Relaxed crystal structures

Pr2GeS (P4/mmm), relaxed in r2SCAN:
{"group": "P4/mmm", "cell": {"a": 4.234, "c": 5.975}, "sites": [["Pr", "1a", 0, 0, 0], ["Pr", "1d", 0.5, 0.5, 0.5], ["Ge", "1b", 0, 0, 0.5], ["S", "1c", 0.5, 0.5, 0]]}

Pr2GeS (R-3m), relaxed in r2SCAN:
{"group": "R-3m", "cell": {"a": 4.246, "c": 20.804}, "sites": [["Ge", "3a", 0, 0, 0], ["S", "3b", 0, 0, 0.5], ["Pr", "6c", 0, 0, 0.2503]]}

Pr2AsSe (R-3m), no spin, relaxed in r2SCAN:
{"group": "R-3m", "cell": {"a": 4.28, "c": 21.085}, "sites": [["As", "3a", 0, 0, 0], ["Se", "3b", 0, 0, 0.5], ["Pr", "6c", 0, 0, 0.2537]]}

Ba2GeSe (C2/m), relaxed in r2SCAN:
{"group": "C2/m", "cell": {"a": 13.927, "b": 6.636, "c": 6.654, "beta": 106.14}, "sites": [["Ba", "4i", 0.1134, 0, 0.3826], ["Ba", "4i", 0.3644, 0, 0.041], ["Ge", "4i", 0.4261, 0, 0.5612], ["Se", "4i", 0.1273, 0, 0.8995]]}
